Relaxed structures from a DFT study of the aqueous cleavage of the In-As bond of InCl2(H2O)-AsH2 (a cluster model of InAs) by water; 3 further explicit waters, hydrolysis

They can include metastable forms and fragments. Learned potentials proposed many of the starting structures.

The reactants' complex (1 As, 2 Cl, 12 H, 1 In and 5 O atoms, singlet), relaxed in B3LYP-D4 in a continuum of water:
21
pbc="F F F"
O -1.652 0.459 -0.543
In -0.506 -1.11 -1.649
Cl 0.122 0.349 -3.553
Cl -2.467 -2.301 -2.492
As 1.409 -2.047 -0.182
O 0.329 0.253 2.492
O -2.162 -0.669 1.819
O 0.306 2.057 0.374
O 2.317 1.398 -1.342
H -1.973 0.054 0.315
H -1.002 1.157 -0.25
H 0.464 -3.026 0.513
H 1.803 -3.07 -1.245
H 0.392 0.934 1.783
H 0.978 -0.422 2.236
H -2.822 -0.246 2.388
H -1.284 -0.381 2.177
H 1.074 1.905 -0.238
H 0.24 3.016 0.498
H 2.636 0.557 -0.975
H 1.798 1.132 -2.126

The products' complex (1 As, 2 Cl, 12 H, 1 In and 5 O atoms, singlet), relaxed in B3LYP-D4 in a continuum of water:
21
pbc="F F F"
O 2.651 -0.836 0.727
In 1.321 1.062 0.456
Cl 3.271 2.455 0.749
Cl 0.099 0.598 2.49
As 0.188 -3.097 0.135
O 0.05 2.867 -0.074
O -2.466 2.152 -0.392
O -1.847 -0.29 -1.357
O 0.75 0.284 -1.365
H 3.074 -0.913 1.599
H -2.924 2.077 0.46
H -1.165 -2.654 0.673
H -0.02 -4.56 0.501
H -0.929 2.639 -0.166
H -0.858 -0.127 -1.366
H -0.308 -3.265 -1.293
H -2.338 1.216 -0.705
H 2.08 -1.633 0.635
H 1.242 -0.533 -1.542
H -1.969 -1.028 -0.74
H 0.1 3.586 0.576

An intermediate (1 As, 2 Cl, 12 H, 1 In and 5 O atoms, singlet), relaxed in B3LYP-D4 in a continuum of water:
21
pbc="F F F"
O 1.257 0.6 -1.143
In 0.449 0.417 1.046
Cl -0.617 0.357 3.304
Cl 2.521 1.664 1.67
As 1.678 -2.069 1.184
O -0.47 2.48 0.592
O -0.163 -1.45 -2.131
O -2.543 1.66 -0.872
O -1.247 -0.437 0.047
H 2.221 0.495 -1.188
H -0.714 -1.249 -2.903
H 2.704 -2.389 0.13
H 0.786 -3.275 1.065
H -1.279 2.352 0.018
H -2.19 0.778 -0.545
H 2.45 -2.426 2.426
H -3.404 1.774 -0.443
H 0.869 -0.148 -1.674
H 0.128 3.06 0.093
H -1.727 -1.016 0.658
H -0.707 -1.179 -1.333

A reactant or product on its own (1 As, 2 Cl, 4 H, 1 In and 1 O atoms, singlet), relaxed in B3LYP-D4 in a continuum of water:
9
pbc="F F F"
O -0.524 0.337 1.887
In -0.315 -0.318 -0.31
Cl -2.644 0.246 -0.8
Cl -0.391 -2.733 0.087
As 1.775 0.906 -1.223
H 0.308 0.276 2.389
H -1.181 -0.153 2.412
H 0.927 1.67 -2.238
H 2.046 -0.232 -2.205

A reactant or product on its own (2 Cl, 3 H, 1 In and 2 O atoms, singlet), relaxed in B3LYP-D4 in a continuum of water:
8
pbc="F F F"
O -0.498 -0.187 -2.038
In 0.657 -0.066 -0.373
O -0.874 -0.413 1.214
Cl 1.654 2.023 0.224
Cl 2.079 -1.934 0.051
H -0.761 0.709 -2.306
H -0.572 -0.248 2.126
H -1.685 0.116 1.102
